Relaxed surfaces of MnO4Ge (P42/m)

Miller indices refer to the conventional cell with roughly a = 9.7 Å, c = 2.9 Å. A slab's termination, or an adsorbate's site, needn't be the most stable one. Unless it was free, the lattice is the bulk crystal's, which may come from another functional.

A (310) slab (16 Ge, 16 Mn and 64 O atoms, net moment 2.3 μB), relaxed in r2SCAN with the first 56 atoms held:
96
Lattice="2.8582 0 0 0 30.7634 0 0 0 29.9146" pbc="T T F"
Mn 1.429 3.936 11.412
Ge 0 19.331 11.397
O 1.429 13.192 11.698
O 0 28.568 11.717
O 0 17.577 12.045
O 1.429 2.189 12.064
Mn 1.429 11.446 12.349
Ge 0 26.814 12.365
O 0 4.431 12.532
Ge 1.429 16.436 12.546
O 1.429 19.832 12.538
Mn 0 1.07 12.56
O 0 15.255 12.89
O 1.429 30.64 12.906
O 1.429 9.759 13.293
O 0 25.124 13.296
O 0 11.792 13.542
O 1.429 27.157 13.546
O 1.429 6.276 13.932
O 0 21.661 13.949
O 0 1.721 14.306
Mn 0 5.083 14.279
O 1.429 17.084 14.3
Ge 1.429 20.48 14.292
Ge 0 10.102 14.473
Mn 1.429 25.47 14.489
O 1.429 3.963 14.774
O 0 19.339 14.793
O 0 8.348 15.121
O 1.429 23.724 15.14
Mn 1.429 2.217 15.426
Ge 0 17.585 15.441
Ge 1.429 7.207 15.622
O 1.429 10.603 15.614
Mn 0 22.604 15.636
O 0 25.966 15.608
O 0 6.026 15.966
O 1.429 21.411 15.982
O 1.429 0.53 16.369
O 0 15.895 16.372
O 0 2.563 16.618
O 1.429 17.928 16.622
O 0 12.432 17.025
O 1.429 27.81 17.009
O 1.429 7.855 17.377
Ge 1.429 11.251 17.369
O 0 23.256 17.382
Mn 0 26.617 17.355
Ge 0 0.873 17.549
Mn 1.429 16.241 17.565
O 0 10.11 17.87
O 1.429 25.498 17.85
O 1.429 14.495 18.217
O 0 29.882 18.197
Ge 0 8.356 18.518
Mn 1.429 23.751 18.502
O 1.429 28.389 7.183
O 1.429 24.57 7.884
O 0 19.925 8.142
Mn 0 23.377 8.325
Ge 0 28.421 8.279
O 1.429 22.194 8.385
O 0 26.7 8.951
Mn 1.429 20.413 9.146
Ge 1.429 25.584 9.511
O 1.429 29.072 9.456
O 0 24.421 9.95
O 1.429 18.855 10.248
O 0 3.824 10.3
O 0 20.912 10.379
O 0 0.133 10.874
O 1.429 15.447 10.85
O 1.429 26.316 11.218
Ge 1.429 29.707 11.202
O 0 11.032 11.284
Mn 0 14.296 11.325
Mn 0 13.391 18.589
O 0 16.655 18.631
O 1.429 1.371 18.696
Ge 1.429 28.743 18.713
O 0 27.554 19.04
O 1.429 12.24 19.064
O 0 6.775 19.535
O 0 23.863 19.615
O 1.429 8.832 19.667
O 0 3.266 19.964
Ge 1.429 2.103 20.403
O 1.429 29.379 20.459
Mn 1.429 7.274 20.769
O 0 0.987 20.963
O 1.429 5.493 21.529
Mn 0 4.31 21.589
Ge 0 30.029 21.635
O 0 7.762 21.772
O 1.429 3.117 22.031
O 1.429 30.061 22.731

A (311) slab (20 Ge, 20 Mn and 80 O atoms), relaxed in r2SCAN:
120
Lattice="10.1394 0 0 -2.4171 12.7405 0 0 0 26.1451" pbc="T T F"
O 6.407 0.371 7.307
O 0.85 0.059 7.65
O 8.646 1.531 7.727
Mn 0.243 1.699 8.237
O 0.377 10.895 8.198
O -0.56 8.11 8.28
Mn 7.149 1.756 8.533
O 0.013 3.506 8.472
Ge 3.332 12.178 8.579
Ge -0.106 12.543 8.631
O 1.883 8.606 8.752
O 2.077 1.737 8.863
O 4.147 7.019 8.941
O 4.184 0.213 9.046
O 5.467 2.617 9.191
Ge 0.338 9.432 9.226
O 6.197 5.36 9.385
Ge 3.479 8.596 9.427
Mn -0.932 6.896 9.463
O 3.4 10.669 9.452
O 7.767 3.126 9.674
Mn 5.779 7.029 9.702
O 6.643 0.503 9.809
O 5.341 8.928 9.851
O -0.157 1.607 10.011
O 7.653 7.521 10.043
Mn -0.583 3.47 10.151
O -1.257 9.982 10.259
Mn 6.191 3.887 10.428
O -0.946 5.293 10.438
O -0.53 12.574 10.422
Ge 5.004 1.277 10.453
Ge 1.681 1.725 10.662
O -0.088 7.828 10.685
O 1.074 10.381 10.848
O 1.231 3.529 10.882
O 3.448 1.997 11.145
O 3.241 8.82 11.222
O 4.588 4.512 11.332
Mn 8.469 8.536 11.443
Ge 2.805 10.654 11.375
O 5.409 7.094 11.459
Ge -0.5 11.112 11.563
O 2.525 12.522 11.603
O 5.823 2.394 11.68
Mn 5.114 8.961 11.737
O 6.938 4.888 11.889
O 4.629 10.76 11.956
O 9.175 3.42 12.093
O 6.893 9.288 12.12
Mn 8.722 5.206 12.287
O -2.128 11.768 12.36
O 1.122 1.622 12.457
Ge 4.255 3.027 12.513
Mn 5.382 5.616 12.623
O 8.362 7.061 12.597
Ge 0.842 3.488 12.708
O -0.884 9.644 12.725
O 0.416 5.315 12.929
O 0.242 12.159 12.962
O 2.646 3.778 13.183
O 2.472 10.622 13.216
O 3.772 6.293 13.42
Ge 2.047 12.449 13.437
O 4.666 8.876 13.548
Mn 7.646 10.321 13.523
Ge 1.051 0.169 13.632
O 4.183 1.575 13.688
O 5.016 4.169 13.785
Mn 4.305 10.731 13.859
O 6.135 6.649 14.025
O 3.853 12.517 14.052
O 8.398 5.177 14.189
O 6.09 11.049 14.256
Mn 7.914 6.976 14.408
O 9.622 0.802 14.465
O 0.363 3.415 14.542
Ge 3.388 4.825 14.582
Mn 4.559 7.401 14.702
O 7.618 8.843 14.686
Ge 0.083 5.283 14.77
O -1.7 11.425 14.813
O -0.353 7.117 14.923
O 1.857 1.199 15
O 1.814 5.556 15.297
O 1.657 12.408 15.263
Ge 3.625 1.472 15.483
O 2.976 8.109 15.461
Ge 0.301 1.92 15.692
O 3.418 3.363 15.723
O 3.834 10.644 15.707
Mn 6.837 12.05 15.717
O 4.145 5.955 15.886
Mn 3.471 12.467 15.994
O 5.462 1.59 16.134
O 5.375 8.416 16.102
O 8.801 2.694 16.336
O 7.687 7.009 16.294
Mn 7.248 8.908 16.443
O 7.678 0.071 16.471
O -0.512 5.268 16.693
Ge -0.591 7.341 16.718
Mn 3.82 9.041 16.683
O 6.831 10.577 16.76
Ge 2.551 6.505 16.919
O 9.978 0.58 16.954
O 1.121 2.983 17.099
O -1.259 8.918 17.204
O 3.228 1.46 17.282
O 1.005 7.331 17.393
Ge 2.994 3.394 17.514
Mn 8.295 1.44 17.612
Ge -0.444 3.759 17.566
O 2.875 12.431 17.674
Mn 5.062 1.497 17.908
O 2.511 5.042 17.948
O 3.448 7.827 17.865
O 6.799 1.666 18.418
O 4.455 3.138 18.495
O 9.038 2.826 18.838
